Relaxed structures: amorphous SiO2/HfO2 with an oxide layer of 50% Cs and 50% Na

Each slab has the added oxide between SiO2 below and HfO2 above. Learned potentials melted, quenched and relaxed it. DFT then relaxed only its middle, for up to 12 steps.

A slab (Cs4Hf24Na4O100Si24), relaxed in r2SCAN:
156
Lattice="10.5 0 0 0 10.5 0 0 0 29" pbc="T T F"
O 8.537 1.519 5.122
O 7.318 6.586 5.224
O 7.627 9.33 5.158
O 8.149 4.062 5.397
O 9.685 7.836 5.354
O 0.241 3.421 5.465
O 1.026 5.926 5.628
Si 9.214 2.897 5.781
O 5.529 4.662 5.769
Si 8.112 7.9 5.788
Si 7.677 0.293 5.853
O 2.837 4.144 6.016
Si 7.079 5.138 5.959
Si 0.442 7.311 6.207
O 6.146 0.677 6.286
Si 1.261 4.443 6.266
O 1.574 8.473 6.473
Si 4.309 4.074 6.695
O 4.557 2.524 7.007
O 8.451 0.153 7.271
O 9.367 2.627 7.379
O 7.882 7.853 7.409
Si 5.653 1.527 7.606
O 7.405 5.312 7.55
O 10.353 6.924 7.658
O 3.285 7.091 7.771
O 0.984 4.418 7.886
Si 2.449 8.462 7.856
Si 8.473 1.536 8.139
O 4.376 4.827 8.129
O 7.002 2.208 8.209
O 3.362 9.729 8.204
Si 7.291 6.694 8.399
O 5.745 7.101 8.547
Si 4.351 6.326 8.705
O 5.121 0.818 8.929
Si 0.072 7.576 9.134
O 1.416 8.458 9.094
O 9.072 0.875 9.547
Si 0.765 4.721 9.462
O 9.382 8.583 9.575
Si 3.935 10.419 9.556
O 7.871 6.417 9.873
O 0.396 6.232 9.965
O 10.089 3.82 10.134
O 2.147 4.262 10.194
O 3.923 6.398 10.228
O 2.898 0.913 10.359
Si 9.298 9.963 10.447
Na 0.466 1.736 10.644
O 4.596 9.375 10.564
O 0.243 10.03 11.141
Si 7.557 6.176 11.465
O 8.095 9.927 11.505
Cs 6.545 2.197 11.605
O 6.016 5.614 11.643
Si 4.49 6.269 11.738
Si 9.791 3.938 11.808
Si 2.322 4.229 11.822
Si 2.962 1.251 12.003
O 8.638 5.097 12
O 3.093 2.844 12.16
O 2.61 9.117 12.216
Si 4.345 9.268 12.22
O 9.319 2.533 12.269
O 7.724 7.503 12.342
O 0.803 4.384 12.389
O 3.389 5.282 12.417
O 4.497 7.624 12.523
Si 1.167 9.796 12.524
O 4.193 0.47 12.634
O 1.554 0.911 12.71
Si 7.47 9.06 12.774
O 5.926 9.47 12.864
O 0.339 9.122 13.648
O 8.074 9.379 14.22
Cs 2.295 6.299 15.135
Cs 8.239 2.241 15.341
Cs 8.162 5.829 15.381
Na 6.037 9.308 15.426
Hf 9.766 9.357 15.46
Na 1.499 2.224 15.584
O 0.083 0.538 15.919
O 0.018 4.004 15.857
O 4.692 7.705 15.901
O 10.31 7.588 16.076
O 8.994 9.51 17.358
O 3.812 2.677 17.633
O 6.511 2.583 17.712
O 6.403 5.813 17.731
Hf 5.076 7.417 17.727
O 6.218 9.199 17.691
Na 5.131 0.767 17.83
O 1.246 2.199 17.814
Hf 0.106 3.996 17.785
O 3.844 5.623 17.768
O 1.103 5.933 17.852
O 1.097 9.326 17.939
Hf 10.359 0.63 18.122
O 9.24 2.4 18.056
Hf 10.48 7.644 18.129
Hf 5.083 4.045 18.263
O 9.053 5.086 18.419
O 3.547 7.805 19.021
O 8.797 7.68 19.219
Hf 7.497 9.35 19.204
O 3.558 0.491 19.265
Hf 7.613 2.158 19.308
Hf 2.627 2.313 19.298
Hf 2.511 5.805 19.34
Hf 7.591 5.963 19.385
O 8.838 0.405 19.457
Hf 2.444 9.423 19.46
O 1.225 4.089 19.714
O 1.063 0.616 19.845
O 6.39 0.606 19.785
O 3.784 4.069 19.805
O 6.592 4.082 19.824
O 6.306 7.609 19.805
O 1.141 7.535 19.869
O 2.314 2.331 21.488
O 7.562 2.336 21.467
O 2.313 5.836 21.49
O 7.56 5.84 21.469
O 2.314 9.338 21.489
O 7.559 9.347 21.465
O 5.032 2.338 21.671
O 10.287 2.333 21.675
O 5.03 5.84 21.667
O 10.287 5.837 21.678
O 5.03 9.339 21.669
O 10.286 9.336 21.673
Hf 6.149 0.589 21.95
Hf 6.147 7.591 21.948
Hf 0.904 0.585 21.97
Hf 0.902 4.085 21.972
Hf 6.148 4.09 21.951
Hf 0.903 7.587 21.972
Hf 3.569 2.335 23.069
Hf 8.81 2.334 23.056
Hf 3.569 5.837 23.07
Hf 8.81 5.838 23.057
Hf 3.569 9.337 23.07
Hf 8.81 9.338 23.054
O 2.273 0.589 23.447
O 7.517 0.594 23.426
O 2.272 4.087 23.447
O 7.516 4.091 23.424
O 2.273 7.588 23.447
O 7.517 7.596 23.419
O 4.718 0.586 23.487
O 9.96 0.584 23.488
O 4.716 4.089 23.485
O 9.956 4.084 23.488
O 4.717 7.587 23.486
O 9.957 7.588 23.49

A slab (Cs4Hf24Na4O100Si24), relaxed in r2SCAN:
156
Lattice="10.5 0 0 0 10.5 0 0 0 29" pbc="T T F"
O 8.168 8.371 5.15
O 0.289 7.352 5.151
O 7.539 0.433 5.31
O 5.524 9.154 5.281
O 8.546 5.795 5.359
O 2.95 8.216 5.356
O 7.878 3.098 5.685
Si 9.219 7.242 5.684
Si 7.068 9.426 5.751
O 3.415 0.221 6.012
Si 4.06 9.236 6.011
O 9.895 1.526 6.078
O 10.325 4.081 6.056
Si 1.636 7.568 6.078
Si 8.265 1.59 6.187
O 1.94 2.366 6.205
Si 8.732 4.411 6.178
Si 0.412 2.685 6.621
O 2.099 6.208 6.85
Si 2.875 1.327 7.056
O 9.375 7.399 7.302
O 1.203 8.597 7.267
O 7.112 9.356 7.383
O 4.313 8.902 7.562
O 4.19 2.051 7.701
O 8.316 4.594 7.722
O 7.849 1.303 7.765
O 9.588 9.929 8.015
Si 10.303 8.498 8.065
O 1.874 0.763 8.246
O 0.317 2.795 8.25
O 5.764 4.244 8.251
O 3.12 4.274 8.276
Si 2.657 5.803 8.325
Si 8.041 10.284 8.351
Si 4.426 3.384 8.604
Si 7.107 5.066 8.701
O 3.954 6.67 8.781
O 6.959 6.726 8.751
Si 4.022 8.292 9.003
Si 1.047 1.768 9.281
O 1.574 5.895 9.502
O 10.25 8.01 9.61
O 7.716 9.428 9.737
Si 6.791 7.993 9.786
O 5.335 8.633 9.832
O 2.805 8.931 9.838
O 4.826 2.892 10.102
O 2.21 2.463 10.178
O 7.599 4.631 10.163
O 10.43 1.316 10.395
Si 1.806 5.948 11.105
Si 10.388 7.877 11.21
O 6.865 7.346 11.259
Si 2.595 8.76 11.481
Si 5.285 2.391 11.6
O 0.336 6.361 11.632
O 2.833 7.096 11.601
Si 2.398 2.967 11.703
Si 7.786 4.184 11.686
O 2.375 4.593 11.727
O 0.971 8.945 11.706
O 9.048 3.177 11.804
O 5.972 1.009 11.858
Si 10.108 1.902 11.944
Na 7.89 10.373 11.905
O 9.079 8.088 12.121
O 6.341 3.58 12.18
O 3.812 2.574 12.393
O 1.065 2.494 12.498
Si 7.821 7.115 12.54
O 3.368 9.584 12.522
O 8.08 5.506 12.627
O 9.547 0.857 12.964
Na 5.319 9.666 13.22
Cs 4.486 5.766 13.798
O 7.197 7.805 13.822
Cs 0.17 9.21 14.896
Cs 7.102 3.056 15.223
O 5.042 8.454 15.229
Cs 0.505 2.496 15.557
O 7.563 5.964 15.869
Hf 6.855 7.887 15.861
O 7.98 9.494 16.136
O 4.194 4.252 16.235
Na 3.891 2.032 16.449
O 2.745 10.427 16.768
Hf 3.997 8.927 16.87
O 3.048 7.237 17.145
O 5.994 1.417 17.474
O 9.268 1.102 17.592
O 5.91 6.756 17.575
O 9.263 7.028 17.7
O 5.873 9.202 17.663
Hf 7.542 0.112 17.769
O 8.986 3.909 17.791
Hf 4.405 5.217 17.847
Hf 7.801 5.5 17.789
O 2.165 2.183 17.925
Na 0.293 5.317 17.905
O 6.303 4.168 18.205
O 2.401 5.262 18.508
Hf 2.283 0.269 18.772
O 0.939 9.024 18.77
O 3.59 9.095 18.956
Hf 9.513 2.407 19.142
Hf 2.382 7.356 19.123
Hf 5.694 2.457 19.181
O 7.862 9.186 19.232
Hf 6.028 7.92 19.283
Hf 9.668 8.115 19.252
Hf 2.232 3.42 19.443
O 4.233 3.841 19.407
O 7.584 1.561 19.644
O 0.342 3.826 19.599
O 0.639 1.138 19.748
O 4.001 1.208 19.69
O 7.517 6.551 19.67
O 4.295 6.684 19.705
O 0.545 6.675 19.771
O 2.359 2.504 21.356
O 5.855 2.501 21.354
O 9.358 2.498 21.354
O 5.858 7.749 21.352
O 9.361 7.749 21.352
O 2.351 7.752 21.35
O 2.357 5.225 21.545
O 5.859 5.224 21.546
O 9.358 5.221 21.541
O 2.358 10.477 21.547
O 5.858 10.474 21.544
O 9.358 10.473 21.543
Hf 0.609 1.094 21.837
Hf 4.109 1.094 21.838
Hf 7.609 1.091 21.836
Hf 0.607 6.343 21.834
Hf 4.107 6.341 21.833
Hf 7.609 6.34 21.834
Hf 2.357 3.758 22.938
Hf 5.857 3.756 22.937
Hf 9.358 3.757 22.936
Hf 2.356 9.006 22.934
Hf 5.857 9.006 22.934
Hf 9.358 9.005 22.935
O 0.608 2.466 23.309
O 4.109 2.467 23.311
O 7.607 2.465 23.306
O 0.607 7.715 23.308
O 4.104 7.716 23.301
O 7.609 7.715 23.304
O 0.605 4.908 23.363
O 4.107 4.908 23.363
O 7.609 4.907 23.364
O 0.607 10.157 23.364
O 4.108 10.156 23.363
O 7.607 10.156 23.363

A slab (Cs4Hf24Na4O100Si24), relaxed in r2SCAN:
156
Lattice="10.5 0 0 0 10.5 0 0 0 29" pbc="T T F"
O 8.62 4.161 5.03
O 5.714 4.137 5.222
O 0.747 5.16 5.188
O 2.702 7.331 5.315
O 5.277 7.773 5.502
O 3.892 2.138 5.65
O 7.341 6.293 5.639
Si 7.195 4.681 5.7
Si 10.064 4.243 5.85
O 3.81 9.864 5.827
O 3.202 4.806 5.938
Si 2.022 5.938 5.905
Si 4.367 3.67 6.073
Si 3.845 8.242 6.07
O 0.061 2.708 6.199
O 7.486 8.92 6.288
Si 6.628 7.547 6.356
O 9.301 0.423 6.468
Si 3.911 0.792 6.608
Si 8.727 9.537 7.119
O 7.202 4.192 7.238
O 9.757 8.275 7.201
Si 9.943 1.676 7.323
O 9.688 4.899 7.301
O 1.394 6.51 7.287
O 2.667 0.768 7.619
O 5.21 1.019 7.604
O 4.679 3.568 7.662
O 3.847 7.892 7.674
O 6.277 7.185 7.923
Si 0.535 7.675 8.008
Si 8.517 4.153 8.158
O 8.979 2.593 8.275
O 1.433 8.998 8.252
O 0.371 0.977 8.454
Si 5.148 2.332 8.591
O 8.257 10.079 8.57
Si 1.675 0.043 8.656
Si 4.896 7.31 8.78
O 6.548 2.657 9.363
O 4.3 5.933 9.434
O 10.479 7.036 9.368
O 8.33 5.028 9.458
O 4.076 2.139 9.793
O 4.982 8.366 10.014
Si 8.468 10.034 10.219
O 1.98 10.389 10.225
O 1.884 5.673 10.654
O 10.014 10.116 10.745
Si 3.51 5.659 10.847
Si 0.563 6.611 10.806
O 7.889 8.681 10.842
O 7.832 0.918 10.85
Si 7.092 2.356 10.876
Si 8.399 5.133 11.058
Si 0.964 9.653 11.318
Si 4.231 2.593 11.356
O 8.085 3.546 11.45
O 3.859 4.182 11.421
Cs 0.532 2.668 11.492
O 9.927 5.615 11.459
O 0.983 8.027 11.496
O 7.339 6.197 11.581
Si 4.648 8.297 11.627
O 5.775 2.345 11.821
O 3.867 6.871 11.848
O 3.796 9.563 12.107
O 3.225 1.711 12.22
Si 7.526 7.751 12.19
O 5.994 8.242 12.496
O 1.417 10.378 12.684
Si 3.034 0.232 13.012
O 8.472 7.817 13.414
Cs 8.19 0.106 14.363
O 3.448 0.374 14.486
Cs 4.665 8.311 15.541
Cs 1.55 3.055 15.711
Na 1.12 6.824 15.719
Na 8.457 6.944 15.678
Na 4.732 1.644 15.881
O 10.014 0.888 16.145
O 3.077 6.014 16.107
O 9.942 5.411 16.192
O 6.721 1.079 16.44
Na 8.468 2.663 16.557
O 3.866 2.063 17.811
Hf 10.101 0.221 17.943
O 1.107 6.942 17.925
O 8.312 9.518 17.905
Hf 3.081 5.813 18.012
O 8.161 6.847 17.953
O 5.022 7.103 17.964
O 1.41 9.622 17.999
O 8.049 4.303 18.076
O 1.383 4.432 18.082
O 4.822 4.563 18.082
Hf 10.024 5.594 18.141
Hf 6.741 0.376 18.249
O 4.768 9.954 18.184
O 1.024 1.613 18.524
Hf 6.489 5.766 18.56
Hf 2.886 0.519 18.658
O 8.669 1.509 18.664
O 6.307 1.956 19.443
Hf 4.608 3.095 19.497
Hf 1.22 8.208 19.544
O 3.054 7.221 19.561
Hf 8.325 8.24 19.588
Hf 4.808 8.379 19.582
Hf 8.071 3.108 19.661
Hf 1.411 3.203 19.67
O 9.974 7.021 19.791
O 9.99 4.087 19.936
O 3.035 4.445 20.047
O 6.544 7.13 19.999
O 6.616 9.639 20.033
O 10.033 9.607 19.985
O 3.022 1.866 20.144
O 6.453 4.4 20.12
O 3.016 9.63 20.129
O 1.261 3.218 21.734
O 4.76 3.223 21.732
O 8.268 3.218 21.734
O 1.264 8.467 21.742
O 4.763 8.472 21.739
O 8.272 8.467 21.743
O 1.26 0.495 21.937
O 4.761 0.497 21.931
O 8.264 0.494 21.936
O 1.262 5.746 21.935
O 4.764 5.75 21.927
O 8.265 5.747 21.931
Hf 3.013 4.635 22.215
Hf 6.513 4.636 22.215
Hf 10.014 4.633 22.22
Hf 3.01 9.884 22.224
Hf 6.512 9.884 22.224
Hf 10.014 9.882 22.228
Hf 1.261 1.973 23.322
Hf 4.761 1.973 23.316
Hf 8.262 1.97 23.32
Hf 1.264 7.218 23.326
Hf 4.765 7.22 23.322
Hf 8.267 7.217 23.325
O 3.012 0.827 23.746
O 6.51 0.827 23.744
O 3.01 3.268 23.69
O 6.51 3.267 23.686
O 10.011 3.266 23.695
O 3.017 6.073 23.744
O 6.514 6.073 23.743
O 10.013 6.071 23.748
O 3.012 8.516 23.698
O 6.515 8.515 23.695
O 10.017 8.514 23.705
O 10.01 0.825 23.75

A slab (Cs4Hf24Na4O100Si24), relaxed in r2SCAN:
156
Lattice="10.5 0 0 0 10.5 0 0 0 29" pbc="T T F"
O 6.755 5.609 5.147
O 3.919 6.022 5.137
O 9.316 6.219 5.155
O 10.026 8.776 5.154
O 8.464 3.611 5.322
O 1.366 6.71 5.32
O 8.96 0.891 5.536
Si 8.218 5.173 5.721
Si 10.4 7.28 5.721
O 2.693 2.35 5.834
Si 5.292 5.45 5.821
O 5.055 3.831 5.888
O 0.951 0.298 6.001
Si 9.948 10.167 6.004
Si 8.991 2.382 6.241
Si 2.692 6.386 6.172
O 4.995 1.237 6.529
Si 4.161 2.634 6.506
O 0.071 2.704 6.513
Si 1.38 1.749 6.6
O 3.12 7.67 7.066
O 5.299 9.043 7.14
O 5.401 6.365 7.188
O 2.547 5.173 7.265
O 8.339 5.241 7.34
O 10.437 7.407 7.352
O 9.418 9.768 7.502
O 8.08 2.36 7.595
Si 5.199 0.071 7.655
Si 4.609 7.704 7.723
O 3.86 3.095 8.028
O 1.715 1.569 8.163
O 6.625 0.3 8.362
Si 9.597 8.398 8.352
O 3.906 0.121 8.633
Si 3.162 4.442 8.592
O 8.208 7.57 8.621
Si 8.342 5.941 8.78
Si 7.576 1.537 8.874
Si 2.65 0.881 9.333
O 4.355 5.194 9.344
O 4.953 7.639 9.318
O 9.615 5.447 9.612
O 6.944 5.646 9.567
O 8.745 0.818 9.737
O 2.043 4.198 9.74
O 10.203 8.527 9.821
O 6.967 2.674 9.861
Si 5.459 6.184 9.948
O 1.692 10.3 10.1
O 3.356 1.708 10.536
Si 9.639 5.361 11.238
Si 8.855 0.628 11.342
Si 7.313 3.151 11.399
Si 2.005 4.282 11.391
Si 9.716 8.379 11.37
O 8.595 4.178 11.624
O 5.4 6.32 11.552
Si 1.152 10.319 11.643
O 0.647 5.128 11.737
O 8.547 9.521 11.659
O 10.383 0.843 11.784
O 9.226 6.884 11.754
Cs 5.353 9.552 11.779
O 3.389 4.863 11.947
O 7.839 1.692 12.047
O 6.001 3.841 11.958
O 1.792 2.866 12.14
O 0.572 8.867 12.133
Si 3.057 1.807 12.194
Si 4.941 5.006 12.516
O 2.355 0.329 12.566
O 4.256 2.07 13.127
O 5.044 5.219 14.049
Cs 10.001 3.344 15.236
Cs 9.813 7.098 15.242
Cs 4.759 0.025 15.316
Na 6.341 3.607 15.294
Na 3.434 4.043 15.315
Na 6.133 6.802 15.361
Na 8.45 10.446 15.426
O 7.429 1.816 15.844
O 7.147 8.748 15.82
O 1.732 5.26 15.867
O 7.724 5.164 15.967
O 3.628 2.937 17.362
O 3.206 7.243 17.639
O 8.527 10.439 17.628
O 0.798 0.05 17.719
O 5.954 0.024 17.736
Hf 1.93 5.536 17.742
O 5.912 6.972 17.653
O 8.488 7.122 17.749
O 0.683 7.226 17.749
O 3.278 10.481 17.725
Hf 7.229 1.627 17.773
O 0.959 3.458 17.795
O 6.3 3.538 17.768
Hf 7.27 5.42 17.839
Hf 7.269 8.773 17.834
Hf 2.198 1.741 18.171
Hf 2.079 8.839 18.233
O 8.89 2.049 18.904
O 3.556 5.144 19.01
Hf 4.76 3.47 19.141
O 8.854 5.057 19.062
Hf 9.868 0.06 19.178
Hf 4.627 6.978 19.215
Hf 10.166 3.56 19.329
Hf 9.834 7.082 19.264
Hf 4.687 10.496 19.312
O 8.774 8.839 19.491
O 3.506 1.781 19.643
O 6.002 8.745 19.635
O 3.48 8.774 19.643
O 6.049 1.731 19.673
O 5.993 5.308 19.704
O 0.801 5.374 19.677
O 0.754 8.827 19.747
O 0.798 1.74 19.758
O 4.871 0.032 21.375
O 10.121 0.037 21.373
O 4.875 3.533 21.376
O 10.124 3.538 21.374
O 4.877 7.038 21.378
O 10.128 7.03 21.376
O 2.146 0.032 21.569
O 7.395 0.033 21.572
O 2.15 3.533 21.571
O 7.399 3.534 21.57
O 2.154 7.032 21.569
O 7.402 7.031 21.571
Hf 1.032 1.783 21.856
Hf 6.281 1.783 21.859
Hf 1.034 5.283 21.86
Hf 6.285 5.282 21.86
Hf 1.034 8.78 21.856
Hf 6.282 8.781 21.86
Hf 3.617 0.031 22.958
Hf 8.866 0.033 22.957
Hf 3.617 3.53 22.959
Hf 8.869 3.533 22.959
Hf 3.62 7.031 22.961
Hf 8.871 7.031 22.959
O 4.908 1.782 23.328
O 10.159 1.785 23.325
O 4.912 5.28 23.329
O 10.162 5.282 23.331
O 4.912 8.783 23.333
O 10.161 8.784 23.324
O 2.468 1.78 23.385
O 7.718 1.784 23.386
O 2.471 5.282 23.389
O 7.722 5.282 23.388
O 2.47 8.78 23.385
O 7.721 8.781 23.386

A slab (Cs4Hf24Na4O100Si24), relaxed in r2SCAN:
156
Lattice="10.5 0 0 0 10.5 0 0 0 29" pbc="T T F"
O 10.09 9.16 5.037
O 9.346 1.275 5.121
O 10.116 6.56 5.106
O 9.196 4.045 5.252
O 2.081 8.043 5.346
Si 0.441 7.893 5.618
O 7.469 5.895 5.787
Si 9.2 10.285 5.812
Si 9.087 5.543 5.897
O 4.703 9.292 5.936
O 7.614 9.796 5.909
Si 9.341 2.633 6.041
O 5.853 1.203 6.103
O 4.55 5.86 6.093
Si 3.198 8.731 6.418
Si 6.062 10.117 6.448
O 5.995 3.833 6.564
Si 6.083 5.442 6.56
O 0.166 2.857 6.943
Si 6.465 2.39 7.046
O 8.076 2.392 7.021
O 2.293 9.936 7.012
O 10.027 10.475 7.218
Si 3.392 6.002 7.294
O 0.282 7.858 7.259
O 1.754 5.787 7.361
O 9.614 5.577 7.474
O 3.493 7.612 7.571
Si 1.002 10.329 7.912
O 6.267 6.156 8.003
Si 0.398 6.431 8.07
O 6.15 9.936 8.064
O 3.85 4.76 8.264
O 1.461 1.271 8.493
Si 0.568 2.601 8.485
O 6.029 2.026 8.563
Si 5.62 0.537 9.109
O 1.479 3.795 9.135
O 9.662 2.4 9.268
O 0.841 9.572 9.302
O 4.014 0.338 9.355
Si 6.832 5.815 9.489
Si 3.045 4.04 9.587
O 0.433 6.738 9.647
O 8.425 5.534 9.791
O 6.156 4.429 10.005
O 3.446 2.587 10.229
O 6.266 0.098 10.536
O 6.437 7.029 10.481
Si 3.188 1.023 10.605
O 9.405 8.94 10.629
Si 9.232 2.285 10.818
Si 0.348 10.041 10.821
O 3.281 4.976 10.898
Si 10.367 7.673 10.908
O 4.338 8.556 10.857
O 1.739 0.571 11.101
O 7.62 2.474 11.158
Si 9.011 5.153 11.283
O 9.833 0.875 11.351
O 9.839 3.745 11.389
Si 6.653 3.778 11.418
Si 5.18 9.852 11.481
Si 5.38 7.516 11.584
O 0.958 8.65 11.693
O 4.144 0.527 11.936
O 9.754 6.47 11.871
O 7.646 4.873 12.156
O 5.297 3.665 12.278
Si 4.058 4.82 12.365
O 4.806 6.316 12.466
O 5.962 8.807 12.525
O 3.225 4.502 13.648
Na 8.242 6.522 13.878
Cs 0.709 2.888 13.95
Cs 2.773 8.35 14.012
Cs 4.538 1.949 14.767
O 9.714 5.133 14.905
Cs 8.248 0.292 15.561
O 6.967 5.916 15.584
Na 4.832 5.342 15.781
Na 1.331 5.404 16.015
O 6.774 3.054 16.107
Hf 8.324 4.659 16.175
O 3.227 6.871 16.247
O 9.71 2.601 16.283
Na 6.7 7.538 17.426
O 8.834 6.098 17.672
O 4.548 8.907 17.837
O 8.564 8.926 17.83
O 1.517 1.293 17.856
O 1.466 3.813 17.941
O 4.624 3.904 17.902
O 1.12 6.454 17.946
Hf 2.89 7.712 17.938
O 1.206 8.984 17.883
Hf 6.436 2.659 18.007
O 4.786 1.307 18.091
Hf 10.291 2.553 18.112
O 8.302 3.659 18.152
O 7.422 0.983 18.308
Hf 10.053 7.647 18.388
Hf 3.085 2.44 18.516
O 6.518 6.143 19.247
O 9.971 0.928 19.315
O 3.243 6.245 19.326
Hf 4.658 10.117 19.39
Hf 8.299 10.129 19.413
Hf 1.281 10.358 19.423
Hf 1.3 5.156 19.502
Hf 8.315 5.164 19.494
Hf 4.882 5.096 19.555
O 3.006 0.983 19.867
O 6.435 3.624 19.941
O 10.159 3.788 19.885
O 9.999 6.327 19.93
O 2.966 8.978 19.92
O 3.01 3.776 20.025
O 10.088 8.985 19.982
O 6.48 9.313 19.954
O 1.266 4.926 21.613
O 4.782 4.923 21.615
O 8.27 4.928 21.616
O 1.271 10.178 21.616
O 4.783 10.173 21.62
O 8.283 10.178 21.618
O 1.272 2.402 21.807
O 4.774 2.397 21.805
O 8.272 2.401 21.809
O 4.779 7.65 21.808
O 1.277 7.653 21.803
O 8.278 7.651 21.813
Hf 3.023 3.516 22.094
Hf 6.523 3.52 22.099
Hf 10.021 3.521 22.097
Hf 3.028 8.769 22.1
Hf 6.53 8.768 22.102
Hf 10.027 8.773 22.1
Hf 1.272 0.936 23.198
Hf 4.775 0.935 23.2
Hf 8.275 0.935 23.199
Hf 1.274 6.186 23.193
Hf 4.777 6.182 23.197
Hf 8.276 6.183 23.201
O 3.024 2.085 23.625
O 6.521 2.086 23.628
O 10.022 2.087 23.626
O 3.024 4.893 23.559
O 6.525 4.893 23.573
O 10.021 4.894 23.569
O 3.025 7.333 23.625
O 6.525 7.335 23.63
O 10.03 7.336 23.626
O 3.025 10.144 23.567
O 6.531 10.145 23.571
O 10.028 10.144 23.574

A slab (Cs4Hf24Na4O100Si24), relaxed in r2SCAN:
156
Lattice="10.5 0 0 0 10.5 0 0 0 29" pbc="T T F"
O 8.869 8.301 5.095
O 10.175 5.834 5.216
O 6.502 7.397 5.342
O 6.655 10.052 5.345
O 0.759 0.532 5.353
O 0.396 3.266 5.398
O 6.299 2.237 5.482
O 8.28 4 5.497
O 0.887 8.255 5.657
Si 7.415 8.677 5.74
Si 10.03 7.358 5.783
Si 9.808 4.388 5.891
O 5.803 4.938 5.894
Si 6.811 3.659 6.088
Si 0.844 1.93 6.203
Si 6.358 0.833 6.326
Si 0.954 9.727 6.338
Si 6.037 6.415 6.538
O 2.39 1.992 6.766
O 4.859 0.7 7.043
O 2.43 9.941 7.006
O 7.738 0.859 7.225
O 4.779 7.23 7.179
O 9.678 7.114 7.346
O 10.222 1.77 7.403
O 7.6 8.695 7.382
O 10.159 9.803 7.36
Si 3.263 0.778 7.477
O 9.866 4.404 7.506
O 6.827 3.411 7.685
O 7.197 6.24 7.696
Si 9.21 0.554 7.872
Si 8.287 7.394 8.114
O 2.878 5.903 8.247
O 4.265 3.652 8.504
Si 3.914 7.117 8.523
Si 10.416 3.486 8.697
O 1.523 3.705 8.817
Si 5.819 3.379 8.909
Si 2.942 4.479 9.043
O 3.025 8.372 9.035
O 3.162 0.945 9.085
O 9.04 0.318 9.448
O 5.985 1.942 9.614
O 9.441 2.968 9.744
O 8.62 7.518 9.67
O 4.806 6.707 9.816
O 6.335 4.513 9.907
O 0.706 8.076 10.301
Si 2.28 8.398 10.491
O 3.195 4.81 10.625
Si 2.975 0.868 10.708
Si 9.694 7.848 10.868
Si 8.846 0.311 11.07
O 2.429 9.887 11.101
Si 5.957 1.586 11.19
O 1.861 1.953 11.173
Si 4.053 6.104 11.178
O 4.453 0.998 11.431
O 7.271 0.659 11.48
Si 6.448 4.507 11.494
O 3.018 7.338 11.507
O 9.156 9.251 11.525
O 9.861 1.274 11.887
O 0.071 3.928 11.88
O 9.787 6.569 11.853
O 7.923 4.799 11.966
O 6.066 2.992 12.062
O 5.328 5.555 12.061
Si 0.581 2.381 12.172
Si 9.499 5.047 12.42
O 1.053 2.255 13.674
O 9.373 4.912 13.978
O 3.357 5.788 14.062
Na 4.398 3.611 14.184
Na 7.34 3.816 14.306
Cs 2.655 9.005 14.296
O 3.642 1.304 14.959
Cs 8.794 0.752 15.151
Hf 1.916 2.154 15.534
Cs 6.123 7.306 15.554
O 0.636 6.307 15.686
O 6.233 2.629 15.778
Hf 2.591 5.786 15.822
O 3.146 3.76 16.007
Hf 9.738 4.934 16.027
O 6.346 10.187 16.026
O 1.136 0.368 16.09
O 7.721 4.856 16.204
O 0.191 3.216 16.267
Hf 5.073 1.017 16.374
O 3.425 7.343 16.612
Hf 6.879 3.592 17.554
O 3.765 10.36 17.609
Na 0.389 7.264 17.707
O 2.135 2.212 17.831
O 8.556 2.564 17.935
Hf 1.683 0.123 17.971
O 5.273 4.93 17.953
O 2.126 5.071 17.977
O 9.674 5.247 17.978
O 5.24 2.228 18.128
Hf 3.66 3.641 18.158
Hf 10.489 2.84 18.402
O 5.686 7.698 18.39
O 1.713 8.744 18.381
Hf 3.801 8.389 18.48
O 0.076 0.934 18.861
Cs 7.821 10.132 18.893
O 7.277 4.481 19.579
Hf 5.779 6.132 19.601
O 3.7 6.622 19.737
Hf 9.028 5.726 19.835
Hf 1.954 5.678 19.87
O 0.284 6.756 19.95
Na 4.508 0.934 20.04
O 7.594 7.053 19.979
O 0.263 3.946 20.079
O 3.502 3.851 20.094
O 3.866 9.269 20.206
O 2.034 5.101 21.79
O 5.536 5.096 21.786
O 9.041 5.098 21.785
O 5.534 10.345 21.777
O 9.038 10.349 21.781
O 2.03 10.35 21.777
O 2.037 2.574 21.985
O 5.533 2.569 21.975
O 9.038 2.572 21.98
O 2.038 7.821 21.977
O 5.539 7.819 21.971
O 9.042 7.821 21.975
Hf 0.288 3.69 22.274
Hf 3.786 3.687 22.273
Hf 7.286 3.687 22.266
Hf 0.289 8.94 22.263
Hf 3.788 8.936 22.257
Hf 7.29 8.936 22.26
Hf 2.035 1.098 23.367
Hf 5.534 1.098 23.363
Hf 9.036 1.101 23.367
Hf 2.038 6.354 23.372
Hf 5.539 6.352 23.367
Hf 9.04 6.352 23.368
O 0.287 5.06 23.747
O 3.788 5.059 23.744
O 7.291 5.056 23.738
O 0.286 10.308 23.738
O 3.784 10.305 23.728
O 7.285 10.305 23.733
O 0.285 2.249 23.799
O 3.788 2.247 23.8
O 7.282 2.247 23.79
O 0.289 7.503 23.795
O 3.791 7.501 23.791
O 7.289 7.499 23.789
